Relaxed structures: amorphous Ta55Hf27Nb10Mg8 oxide

A learned potential made each cell by melting and quenching, and DFT then relaxed it at 0 K.

A cell of the glass, with its volume free (Hf8Mg3Nb3O69Ta17), relaxed in r2SCAN+rVV10:
100
Lattice="11.0946 0 0 0 11.0946 0 0 0 11.0946" pbc="T T T"
Hf 10.852 2.405 0.051
O 3.366 7.962 0.104
O 3.2 10.527 0.286
O 9.121 7.001 0.443
O 5.653 8.869 0.522
O 8.542 9.865 0.566
Ta 7.598 8.096 0.702
O 0.162 4.233 0.857
O 6.585 3.632 1.025
O 0.634 7.407 0.994
O 6.689 1.147 1.051
O 6.419 6.561 1.245
O 3.802 1.668 1.445
O 9.201 2.586 1.426
Nb 10.321 5.778 1.384
Ta 2.151 0.54 1.513
Mg 9.874 10.919 1.511
O 0.277 1.104 1.613
Hf 4.584 7.513 1.748
O 1.495 9.627 1.761
O 8.792 5.04 2.05
Ta 5.456 2.18 2.135
O 2.985 6.285 2.333
O 4.844 4.022 2.605
Hf 6.8 5.052 2.589
O 7.608 8.547 2.57
Nb 0.54 8.26 2.87
O 10.176 9.387 2.955
O 10.84 6.505 3.083
O 4.166 8.828 3.11
O 8.835 0.485 3.23
Ta 8.886 2.369 3.223
O 7.178 2.978 3.233
O 2.24 0.905 3.372
O 5.295 6.302 3.541
Ta 3.561 5.037 3.603
O 2.201 3.713 3.714
O 5.209 1.614 3.911
Hf 8.359 9.72 3.975
O 7.669 5.4 4.406
O 1.522 8.444 4.391
O 9.714 3.464 4.454
O 6.541 10.27 4.635
Ta 1.949 2.123 4.886
Hf 3.499 8.339 4.858
Mg 6.563 6.768 5.144
O 3.046 6.254 5.166
O 8.423 8.165 5.309
O 0.354 1.333 5.409
O 4.334 4.114 5.367
O 7.011 2.941 5.736
O 3.377 1.531 5.836
Ta 5.247 2.318 5.797
O 5.309 8.01 5.85
O 9.431 10.597 5.818
Hf 8.481 4.308 5.871
O 3.795 9.98 5.887
Ta 5.676 9.949 6.216
O 1.847 3.554 6.42
Ta 2.903 5.044 6.708
O 5.773 0.672 6.825
O 10.953 8.286 6.835
O 9.533 2.618 6.922
Nb 9.23 8.948 6.859
O 10.015 5.193 6.989
O 6.682 5.888 6.982
Hf 10.434 0.883 7.07
O 7.171 9.302 7.339
O 1.541 6.154 7.423
O 5.044 2.955 7.615
O 1.127 0.389 7.838
O 7.891 4.057 8.04
O 4.157 5.244 8.073
Ta 10.946 6.717 8.118
O 8.952 7.396 8.086
Hf 6.783 7.474 8.349
Ta 6 4.526 8.446
O 9.401 10.427 8.396
Ta 9.759 3.826 8.521
O 5.032 8.454 8.72
Mg 5.624 1.349 8.75
O 10.872 2.335 9.046
O 3.931 0.362 9.116
O 7.605 1.341 9.267
O 2.61 9.377 9.266
Ta 2.053 0.189 9.408
O 10.729 5.263 9.38
O 0.54 7.755 9.537
O 6.318 5.985 9.605
O 6.146 3.17 9.819
O 6.163 10.654 9.824
O 7.644 8.6 9.876
Ta 8.153 10.625 9.875
Ta 4.545 9.601 10.113
O 9.057 3.596 10.344
O 0.657 10.339 10.521
O 1.74 1.6 10.792
O 9.28 0.907 10.875
Ta 1.566 8.674 10.899
Ta 7.621 2.443 10.956

A cell of the glass, with its volume free (Hf9Mg2Nb3O70Ta17), relaxed in r2SCAN+rVV10:
101
Lattice="10.9262 0 0 0 10.9262 0 0 0 10.9262" pbc="T T T"
O 9.952 3.706 0.196
O 5.981 4.955 0.237
O 8.178 6.175 0.189
Ta 0.325 1.993 0.391
Ta 7.42 8.075 0.4
O 2.272 2.409 0.51
O 3.594 8.241 0.517
O 6.175 9.631 0.484
O 3.759 10.889 0.513
O 9.558 1.137 0.798
Ta 9.987 5.497 0.756
O 0.922 9.234 0.886
O 7.662 2.861 1.034
O 3.407 5.416 0.958
O 4.964 2.487 1.248
O 9.126 8.435 1.218
O 0.824 5.461 1.369
O 5.957 7.4 1.511
Nb 3.457 1.507 1.631
Ta 6.173 3.866 1.762
O 1.222 0.636 2.029
Hf 4.704 9.049 2.036
O 0.158 2.902 2.193
Ta 2.322 6.093 2.329
Mg 8.614 1.927 2.506
O 9.393 5.877 2.519
Ta 1.165 9.67 2.701
O 4.914 0.139 2.795
O 3.692 7.293 2.984
O 0.983 7.631 2.995
O 5.065 4.401 3.164
O 2.933 9.555 3.2
O 7.576 0.35 3.332
O 2.807 2.285 3.323
O 7.471 3.463 3.404
Hf 9.879 7.475 3.58
Ta 0.783 2.006 3.688
O 2.37 4.933 3.71
O 10.456 9.623 3.704
O 9.914 1.274 3.96
O 5.494 8.715 4.045
O 8.312 8.712 4.086
Ta 5.861 0.432 4.44
O 5.259 2.213 4.387
O 1.419 0.296 4.602
Nb 8.904 10.587 4.613
Hf 3.797 3.814 4.686
O 0.899 3.315 5.003
Hf 3.772 7.737 4.97
O 4.434 5.819 5.138
O 7.509 6.426 5.054
Ta 6.956 3.322 5.255
O 10.22 6.855 5.35
Ta 6.841 8.114 5.396
O 7.394 1.58 5.563
O 7.109 10.129 5.628
O 4.506 10.821 5.66
Ta 2.634 0.17 6.022
O 8.365 4.126 6.119
O 2.675 9.147 6.136
O 3.141 2.03 6.221
O 5.298 3.729 6.362
O 9.471 10.559 6.399
O 5.239 7.819 6.471
O 2.872 4.392 6.606
Hf 8.958 5.986 6.612
O 2.812 6.912 6.698
Ta 1.018 3.622 6.924
O 0.034 1.968 7.031
O 8.146 8.101 6.956
O 10.779 4.953 7.193
Hf 4.562 5.784 7.187
O 6.589 5.745 7.621
O 1.709 0.039 7.651
Ta 3.835 2.923 7.968
Nb 2.806 8.326 8.049
Ta 8.323 9.782 7.959
Ta 10.892 0.642 8.413
O 6.553 10.127 8.363
O 2.033 3.01 8.54
O 10.322 9.661 8.536
O 8.911 6.019 8.645
O 8.84 0.704 8.725
O 4.517 1.453 8.845
O 4.544 4.423 8.814
O 3.855 6.918 8.911
O 3.845 9.639 8.927
O 7.7 3.589 9.311
Ta 7.308 5.482 9.338
O 1.445 8.449 9.273
O 10.461 2.238 9.519
O 8.42 8.856 9.742
O 6.338 7.21 9.843
Hf 5.38 10.803 9.824
O 0.886 0.36 10.159
Ta 8.406 2.108 10.229
O 6.863 1.107 10.295
O 10.638 6.776 10.416
Hf 10.469 8.667 10.383
Mg 2.42 9.758 10.528
Hf 4.573 6.601 10.82

A cell of the glass, with its volume free (Hf8Mg3Nb3O69Ta17), relaxed in r2SCAN+rVV10:
100
Lattice="10.9519 0 0 0 10.9519 0 0 0 10.9519" pbc="T T T"
O 1.476 3.229 0.169
Ta 8.272 8.624 0.245
O 7.556 6.609 0.512
O 6.408 8.912 0.522
O 7.178 1.652 0.635
Ta 2.997 4.198 0.622
O 2.383 6.007 0.676
O 4.069 2.446 0.771
Mg 10.482 4.016 0.844
O 9.507 2.347 1.15
O 9.209 10.344 1.126
Ta 4.713 8.462 1.282
O 6.148 3.796 1.357
Hf 2.925 0.755 1.515
O 5.021 6.574 1.508
O 1.122 7.879 1.573
O 9.431 7.923 1.656
Ta 10.923 9.43 1.791
O 4.107 10.23 1.774
O 1.154 10.819 1.902
O 8.639 4.705 2.04
O 0.272 5.297 2.111
Hf 6.625 5.628 2.101
Hf 7.761 2.816 2.346
O 2.891 4.47 2.507
Ta 1.83 6.319 2.77
O 3.199 7.762 2.944
O 2.529 1.981 3.057
Hf 9.682 6.247 3.094
O 5.533 8.711 3.176
O 7.651 7.002 3.305
O 10.339 9.701 3.641
O 9.033 2.199 3.745
O 6.432 1.724 3.774
O 6.684 4.361 3.756
O 0.475 7.063 3.908
Ta 2.242 3.324 4.29
O 0.373 3.28 4.511
Ta 3.965 8.766 4.484
O 2.273 5.393 4.582
O 3.091 10.385 4.557
O 9.31 5.292 4.733
Ta 6.837 8.043 4.727
O 5.127 6.895 4.843
O 4.194 3.857 4.897
O 7.999 9.579 4.925
Ta 5.994 3.07 5.032
Mg 6.603 0.136 5.398
Ta 9.793 2.429 5.407
O 5.489 9.364 5.524
Nb 9.917 9.972 5.476
O 10.931 0.841 5.552
O 2.433 2.244 5.808
O 7.758 3.132 5.849
Hf 3.918 5.71 5.783
O 2.847 7.677 5.772
O 0.952 9.599 5.858
O 10.075 8.08 5.995
Hf 2.069 0.329 6.127
O 7.467 6.993 6.074
O 8.565 0.759 6.166
O 5.387 1.64 6.224
Hf 8.192 5.1 6.277
Ta 0.944 7.714 6.496
O 5.933 4.716 6.581
O 9.88 3.738 6.834
O 0.72 5.871 6.916
O 3.623 10.768 7.332
O 9.669 10.005 7.621
O 6.439 10.799 7.651
O 3.757 5.566 7.771
O 1.171 0.438 8.008
Ta 4.795 1.068 8.037
O 9.012 5.753 8.005
Ta 8.209 0.181 8.07
O 1.201 8.284 8.274
Nb 10.833 4.919 8.384
O 3.21 2.132 8.543
Ta 5.35 4.868 8.499
O 5.631 2.899 8.569
O 0.697 3.292 8.649
O 6.459 6.349 8.747
Mg 0.175 9.933 8.919
O 8.413 1.721 9.116
Ta 1.559 1.703 9.351
O 0.874 6 9.535
O 8.837 7.692 9.7
Ta 8.095 5.811 9.788
O 5.305 0.903 9.917
O 8.231 10.25 9.877
O 6.969 4.232 9.959
O 10.72 0.889 10.097
O 4.373 4.456 10.218
O 9.662 4.743 10.157
Hf 1.611 7.635 10.465
O 2.389 0.571 10.586
Nb 5.75 2.648 10.643
O 0.214 9.127 10.691
O 3.465 8.319 10.798
Ta 9.039 0.984 10.88

A cell of the glass, with its volume free (Hf8Mg2Nb3O68Ta17), relaxed in r2SCAN+rVV10:
98
Lattice="10.9337 0 0 0 10.9337 0 0 0 10.9337" pbc="T T T"
Hf 0.896 6.274 0.036
Hf 10.838 1.171 0.135
O 9.516 2.741 0.064
Ta 4.944 9.821 0.056
O 5.702 6.123 0.157
O 3.602 2.171 0.312
O 9.858 5.682 0.503
O 0.831 10.273 0.496
O 6.962 9.462 0.653
O 2.276 7.719 0.926
Mg 6.884 7.493 1.019
O 7.247 1.181 1.079
Ta 5.523 2.16 1.063
O 4.061 4.393 1.115
Ta 3.932 6.619 1.089
O 4.98 0.244 1.309
O 6.948 3.592 1.34
O 4.908 8.256 1.289
O 1.13 2.094 1.401
O 1.537 4.844 1.378
Ta 8.308 10.47 1.512
Ta 0.49 8.788 1.669
Ta 8.53 2.736 1.776
Nb 2.425 3.341 1.885
O 9.6 1.003 1.961
O 0.288 6.95 2.114
O 9.616 9.117 2.065
O 7.957 6.772 2.408
Ta 9.566 5.94 2.469
O 9.511 4.056 2.698
O 5.059 2.466 2.865
O 3.827 6.481 2.934
O 1.226 9.816 3.041
O 7.637 10.387 3.467
O 7.755 2.181 3.563
O 2.397 3.544 3.684
O 6.528 4.693 4.039
O 10.043 6.314 4.292
O 10.255 0.231 4.623
Ta 5.949 2.969 4.572
O 5.598 7.675 4.592
Ta 3.61 7.185 4.765
O 2.855 8.984 4.792
Ta 8.506 0.968 4.909
O 2.117 6.105 4.899
Hf 6.9 9.19 4.947
Ta 0.805 10.02 4.872
O 4.304 2.959 5.384
O 8.018 7.659 5.396
Hf 2.857 4.298 5.546
O 6.558 1.397 5.585
Hf 6.607 5.975 5.593
O 4.5 5.679 5.703
O 0.013 8.547 5.688
O 1.916 0.18 5.842
O 9.038 2.442 5.948
Ta 9.76 6.934 6.073
O 8.036 10.497 6.129
O 5.529 9.869 6.247
O 6.541 3.959 6.406
O 8.53 5.399 6.38
O 1.42 3.246 6.467
Hf 3.514 10.046 6.511
O 3.615 7.915 6.857
O 0.109 5.864 6.977
Nb 8.169 3.496 7.316
O 4.312 0.835 7.447
O 6.429 6.858 7.534
Hf 6.383 0.359 7.583
O 2.549 5.361 7.586
Ta 0.829 4.384 7.818
O 9.299 7.801 7.83
O 7.441 1.991 8.134
O 9.955 3.642 8.138
O 2.542 10.088 8.232
Ta 3.516 6.913 8.466
O 10.679 9.845 8.634
O 7.59 9.922 8.578
O 4.845 5.313 8.755
O 2.965 3.017 8.941
O 7.766 4.802 9.041
O 1.862 7.678 9.122
Hf 3.294 0.973 9.237
Nb 6.624 6.265 9.241
Ta 8.984 8.971 9.249
O 5.381 0.096 9.541
O 4.704 8.006 9.502
O 1.257 0.901 9.587
Ta 1.283 9.529 9.614
O 0.648 4.757 9.7
Mg 9.542 4.404 9.984
Ta 4.084 4.033 10.051
O 7.853 7.52 10.11
O 5.659 3.043 10.164
O 3.029 5.829 10.337
O 10.852 8.162 10.62
O 3.129 10.151 10.57
O 9.255 10.56 10.719

A cell of the glass, with its volume free (Hf9Mg2Nb3O70Ta17), relaxed in r2SCAN+rVV10:
101
Lattice="10.9855 0 0 0 10.9855 0 0 0 10.9855" pbc="T T T"
O 0.485 6.619 0.051
O 4.716 0.716 0.27
O 3.799 6.285 0.282
Nb 3.849 8.15 0.369
O 2.18 8.674 0.723
O 8.546 4.584 0.809
Hf 0.411 1.011 0.917
O 7.628 1.755 0.89
Ta 7.363 8.673 1
O 2.263 0.519 1.13
O 9.086 7.898 1.136
Hf 1.083 5.037 1.285
O 6.07 5.422 1.436
Hf 0.172 8.263 1.361
O 5.311 8.847 1.454
O 0.827 2.945 1.723
O 0.073 10.177 1.814
Ta 3.911 0.447 2.047
O 8.191 10.432 2.223
Ta 7.28 4.344 2.426
O 1.245 6.857 2.503
O 2.669 4.7 2.629
O 10.559 4.929 2.558
O 5.786 0.408 2.728
Ta 7.435 1.222 2.745
O 10.31 1.267 2.708
O 8.669 3.008 2.913
O 7.098 8.154 2.874
O 6.238 2.932 2.982
O 3.662 9.839 2.972
O 3.565 2.007 3.055
Ta 10.529 3.14 3.309
Mg 8.746 7.102 3.367
O 3.896 7.248 3.505
O 10.215 8.373 3.475
Ta 5.267 8.621 3.576
Hf 9.834 10.401 3.552
O 7.63 5.474 3.832
Ta 2.66 3.358 4.006
Ta 2.224 6.617 4.117
O 8.347 0.865 4.442
O 1.112 2.354 4.356
O 1.67 4.995 4.927
O 5.958 7.298 4.907
O 5.475 9.89 4.852
O 0.378 10.396 4.977
O 10.129 3.886 5.052
O 1.402 7.879 5.134
O 9.083 6.801 5.412
O 3.831 3.52 5.471
O 8.955 9.702 5.451
O 3.095 0.468 5.664
Hf 10.489 8.355 5.791
Ta 7.123 6.329 5.935
Ta 1.315 0.511 6.288
O 3.638 6.352 6.423
Nb 8.361 0.391 6.46
O 6.032 4.827 6.54
Ta 10.135 5.039 6.524
Hf 4.697 10.686 6.581
O 7.879 2.219 6.663
O 6.685 10.825 6.95
O 0.024 6.657 7.045
O 3.976 8.953 6.978
O 10.284 0.656 7.055
O 1.44 2.212 7.073
Ta 4.032 4.55 7.063
O 8.359 4.943 7.086
O 7.014 7.43 7.374
O 10.303 8.92 7.777
O 1.376 10.452 7.824
Hf 7.033 3.429 7.958
O 10.642 4.111 8.028
Ta 3.707 7.474 8.04
O 4.973 3.195 8.1
O 2.493 4.455 8.076
O 4.205 0.579 8.358
O 8.652 10.961 8.576
O 2.013 7.368 8.687
Hf 1.253 3.025 8.84
O 4.721 5.94 8.767
Ta 10.604 10.68 8.89
Mg 7.561 6.896 9.088
Hf 0.073 7.438 9.072
O 6.534 1.751 9.253
O 8.695 2.903 9.385
O 9.387 6.277 9.364
O 7.084 4.974 9.489
O 4.296 8.553 9.621
O 0.65 1.21 9.665
Ta 4.504 1.807 9.712
O 2.84 2.591 9.991
Nb 9.319 4.48 10.135
Ta 7.888 0.81 10.247
O 10.918 9.157 10.168
O 0.17 4.07 10.536
Ta 5.472 5.327 10.612
O 9.72 0.431 10.737
O 5.082 3.581 10.722
O 7.182 10.128 10.743
O 6.683 7.361 10.754

A cell of the glass, with its volume free (Hf8Mg3Nb3O69Ta17), relaxed in r2SCAN+rVV10:
100
Lattice="10.8953 0 0 0 10.8953 0 0 0 10.8953" pbc="T T T"
O 0.682 9.033 0.039
O 1.852 6.128 0.212
O 7.078 6.682 0.211
O 4.626 2.463 0.27
Ta 6.398 1.947 0.361
Nb 3.481 5.317 0.517
O 10.422 2.518 0.876
O 9.234 10.64 0.933
O 9.602 7.812 0.993
O 7.351 3.326 1.296
O 9.293 5.112 1.306
Ta 1.213 1.541 1.408
Hf 2.037 9.082 1.57
O 2.399 0.064 1.768
Ta 8.177 6.604 1.774
O 2.293 2.857 1.999
Ta 9.188 3.35 1.971
O 6.378 1.037 2.055
Ta 9.542 9.381 2.228
O 3.668 5.248 2.388
O 7.715 8.403 2.589
O 6.982 5.676 2.823
O 2.965 7.839 2.869
O 0.442 9.347 2.874
O 0.265 1.069 2.984
O 9.544 6.856 3.411
O 8.27 2.296 3.487
O 10.207 3.879 3.517
Mg 3.403 2.936 3.64
O 5.394 3.481 3.6
O 5.425 9.355 3.731
Ta 6.345 1.795 3.787
O 1.214 5.802 3.83
O 8.79 10.183 3.756
Ta 3.007 6.356 3.973
O 4.427 1.194 4.053
Ta 7.247 9.201 4.437
Hf 6.467 4.967 4.583
Ta 10.3 5.66 4.566
Hf 0.868 0.157 4.692
O 6.648 0.246 4.907
O 4.774 6.095 4.94
O 2.677 10.084 4.892
O 1.932 1.883 5.02
Ta 4.503 10.444 5.044
O 8.562 4.859 5.096
O 7.185 7.304 5.052
O 2.918 4.279 5.172
Hf 9.082 2.831 5.381
O 6.883 2.956 5.496
O 9.849 0.891 5.608
O 2.638 7.136 5.75
O 0.128 9.389 5.696
O 0 3.748 5.955
O 10.788 6.604 6.142
O 5.542 8.986 6.166
O 8.336 9.368 6.154
Ta 1.76 3.279 6.296
O 6.479 5.354 6.632
Mg 3.771 5.449 6.733
Nb 6.219 7.321 6.736
O 4.678 0.425 6.786
Hf 1.152 7.982 6.794
Ta 9.741 10.339 6.946
O 0.869 0.399 7.038
O 8.597 2.824 7.349
Hf 6.684 3.495 7.542
O 4.594 3.761 7.493
O 2.012 4.859 7.59
O 2.317 2.282 7.92
O 7.34 10.763 8.05
O 4.673 6.709 8.054
O 10.598 8.842 8.114
O 2.432 9.505 8.146
O 7.132 7.319 8.326
Ta 5.553 0.087 8.46
O 9.759 0.438 8.642
Ta 1.902 0.456 8.633
O 1.882 7.147 8.638
O 5.027 9.18 8.815
O 5.912 2.097 8.885
Mg 9.547 2.459 9.028
O 0.044 3.747 9.104
O 7.188 4.688 9.1
O 3.73 0.765 9.23
Hf 3.96 2.893 9.198
Ta 1.133 5.159 9.292
Nb 3.486 8.189 9.266
Ta 6.133 6.126 9.59
O 10.434 6.284 9.57
O 8.608 8.821 9.785
Ta 10.3 8.1 9.936
Hf 8.282 10.776 9.977
O 4.885 4.641 10.097
O 2.494 3.996 10.202
O 1.205 0.976 10.295
O 8.147 1.894 10.259
O 6.298 0.078 10.452
O 4.408 6.868 10.658
O 3.223 9.051 10.817
